Relaxed surfaces of Fe3Ta4 (P6/mmm)

Miller indices refer to the conventional cell with roughly a = 4.9 Å, c = 5.1 Å. A slab's termination, or an adsorbate's site, needn't be the most stable one. Unless it was free, the lattice is the bulk crystal's, which may come from another functional.

A (0001) slab (9 Fe and 12 Ta atoms, net moment 15.7 μB), relaxed in r2SCAN with the first 7 atoms held:
21
Lattice="4.8794 0 0 -2.4397 4.2256 0 0 0 28.8923" pbc="T T F"
Ta 0 0 12.535
Fe 2.44 0 13.815
Fe -1.22 2.113 13.815
Fe 1.22 2.113 13.815
Ta 0 0 15.096
Ta 2.44 1.409 16.358
Ta 0 2.817 16.358
Ta 0 0 7.479
Fe 2.44 0 8.714
Fe -1.22 2.113 8.714
Fe 1.22 2.113 8.714
Ta 0 0 10.001
Ta 2.44 1.409 11.301
Ta 0 2.817 11.301
Ta 0 0 17.668
Fe 2.44 0 18.845
Fe -1.22 2.113 18.845
Fe 1.22 2.113 18.845
Ta 0 0 20.414
Ta 2.44 1.409 21.165
Ta 0 2.817 21.165

A (10-12) slab (30 Fe and 40 Ta atoms, net moment 55.7 μB), relaxed in r2SCAN:
70
Lattice="9.7587 0 0 0 9.863 0 0 0 25.7922" pbc="T T F"
Fe 2.439 0.234 7.672
Ta 0.005 3.825 8.414
Ta 4.874 3.82 8.415
Ta 2.443 5.468 8.449
Ta 7.317 5.484 8.427
Ta 4.942 0.629 8.48
Ta 9.694 0.623 8.477
Fe 1.241 8.146 8.639
Fe 3.642 8.148 8.643
Fe 6.103 8.063 8.619
Fe 8.536 8.06 8.615
Ta 2.442 2.613 9.049
Ta 7.316 2.683 9.094
Fe 0.013 6.224 9.585
Fe 4.867 6.222 9.589
Ta 7.318 0.173 10.331
Ta 2.44 0.172 10.394
Ta 0.003 1.925 10.672
Ta 4.876 1.925 10.68
Ta 2.439 6.868 10.685
Ta 7.32 6.876 10.675
Fe 1.22 4.452 10.759
Fe 3.661 4.45 10.763
Fe 6.095 4.461 10.771
Fe 8.543 4.462 10.768
Ta 4.882 8.782 11.102
Ta 9.756 8.781 11.096
Fe 2.44 2.644 11.851
Fe 7.319 2.647 11.851
Ta 0 6.344 12.528
Ta 4.879 6.337 12.529
Fe 1.22 0.811 12.896
Fe 3.657 0.81 12.905
Fe 6.099 0.811 12.896
Fe 8.541 0.812 12.887
Ta 0.003 3.269 12.913
Ta 4.876 3.258 12.928
Ta 2.437 8.215 12.879
Ta 7.322 8.227 12.864
Ta 2.44 5.141 13.264
Ta 7.319 5.148 13.264
Fe 0 8.841 13.941
Fe 4.88 8.838 13.941
Ta 2.443 2.704 14.696
Ta 7.316 2.703 14.69
Fe 1.22 7.033 15.033
Fe 3.656 7.022 15.025
Fe 6.104 7.024 15.021
Fe 8.538 7.034 15.03
Ta 0.001 4.617 15.107
Ta 4.878 4.609 15.117
Ta 2.437 9.56 15.12
Ta 7.322 9.559 15.112
Ta 0 1.449 15.399
Ta 4.88 1.449 15.461
Fe 2.427 5.261 16.207
Fe 7.331 5.263 16.203
Ta 4.882 8.801 16.698
Ta 9.757 8.872 16.743
Fe 8.557 3.337 17.149
Fe 1.198 3.339 17.154
Fe 3.663 3.424 17.177
Fe 6.095 3.422 17.173
Ta 2.504 0.998 17.315
Ta 7.256 0.993 17.312
Ta 9.756 6.017 17.343
Ta 4.882 6 17.365
Ta 2.434 7.66 17.378
Ta 7.325 7.665 17.378
Fe 0 1.387 18.12

A (10-11) slab (24 Fe and 32 Ta atoms, net moment 41.6 μB), relaxed in r2SCAN:
56
Lattice="7.0471 0 0 -3.3784 9.1553 0 0 0 27.8994" pbc="T T F"
Fe -2.217 6.969 7.549
Ta 0.234 7.892 8.219
Ta 0.732 0.243 8.343
Ta 2.263 3.457 8.325
Ta -0.972 4.845 8.328
Fe 5.381 0.678 9.112
Fe 3.755 5.305 9.14
Fe 2.854 7.55 9.105
Fe 4.613 2.966 9.177
Ta 2.708 0.993 9.804
Ta 1.005 5.578 9.814
Ta 0.207 2.675 10.09
Ta -1.49 7.252 10.188
Fe 1.15 8.218 10.73
Fe 2.852 3.659 10.752
Ta 0.163 0.075 11.251
Ta -1.494 4.635 11.279
Ta 4.567 1.674 11.529
Ta 2.878 6.272 11.518
Fe 1.979 2.03 12.308
Fe 1.138 4.324 12.315
Fe 0.298 6.605 12.326
Fe -0.553 8.903 12.322
Ta -0.627 2.363 13.119
Ta -2.32 6.951 13.122
Ta 3.813 4.008 13.41
Ta 2.124 8.585 13.42
Fe 1.133 0.424 13.947
Fe -0.552 4.992 13.952
Ta 3.815 1.407 14.489
Ta 2.125 5.986 14.48
Ta 1.208 3.052 14.78
Ta -0.478 7.619 14.777
Fe 6.49 1.092 15.585
Fe 5.648 3.385 15.591
Fe 4.802 5.667 15.578
Fe 3.951 7.965 15.573
Ta 3.061 3.741 16.37
Ta 1.371 8.299 16.381
Ta 2.074 0.78 16.621
Ta 0.418 5.34 16.648
Fe 4.775 1.756 17.148
Fe 3.1 6.353 17.169
Ta -1.308 7.319 17.712
Ta 0.373 2.74 17.81
Ta 4.92 4.423 18.095
Ta 3.244 8.993 18.085
Fe 3.014 2.449 18.722
Fe 3.873 0.11 18.759
Fe 2.247 4.737 18.787
Fe 1.395 7.021 18.794
Ta 1.553 0.57 19.572
Ta 5.365 1.959 19.574
Ta -0.152 5.172 19.556
Ta 4.015 6.679 19.681
Fe -0.581 7.602 20.35

A (10-13) slab (21 Fe and 28 Ta atoms, net moment 38.2 μB), relaxed in r2SCAN with the first 18 atoms held:
49
Lattice="4.8794 0 0 2.4397 13.6586 0 0 0 25.5093" pbc="T T F"
Ta 2.44 6.292 10.998
Ta 2.44 9.376 11.12
Fe 2.44 1.893 11.383
Ta 4.879 8.068 11.645
Ta 4.879 11.153 11.767
Fe 3.66 13.59 12.169
Fe 6.099 13.59 12.169
Ta 4.879 2.37 12.571
Ta 4.879 5.454 12.694
Fe 2.44 11.63 12.956
Ta 2.44 4.147 13.218
Ta 2.44 7.231 13.34
Fe 3.66 9.669 13.742
Fe 6.099 9.669 13.742
Ta 4.879 12.106 14.144
Ta 2.44 1.532 14.267
Fe 4.879 7.708 14.529
Ta 4.879 0.225 14.791
Fe 3.618 11.902 7.669
Fe 6.141 11.902 7.669
Ta 4.879 0.553 7.782
Ta 4.879 3.664 8.235
Fe 2.44 9.822 8.366
Ta 2.44 5.274 8.543
Ta 2.44 2.387 8.697
Fe 3.639 7.792 9.119
Fe 6.12 7.792 9.119
Ta 4.879 10.179 9.293
Ta 4.879 13.383 9.555
Fe 4.879 5.821 9.795
Ta 4.879 1.41 10.152
Ta 2.44 12.04 10.163
Fe 1.219 3.887 10.653
Fe 3.66 3.887 10.653
Ta 4.879 3.344 14.967
Fe 1.219 5.716 15.263
Fe 3.661 5.716 15.263
Ta 2.44 11.235 15.721
Ta 2.44 8.202 15.822
Fe 2.44 3.777 16.15
Ta 4.879 9.891 16.251
Ta 4.879 12.976 16.621
Fe 1.193 1.762 16.801
Fe 3.687 1.762 16.801
Ta 4.879 7.243 17.178
Ta 4.879 4.347 17.415
Fe 2.44 13.263 17.458
Ta 2.44 5.903 17.658
Ta 2.44 9.62 17.902
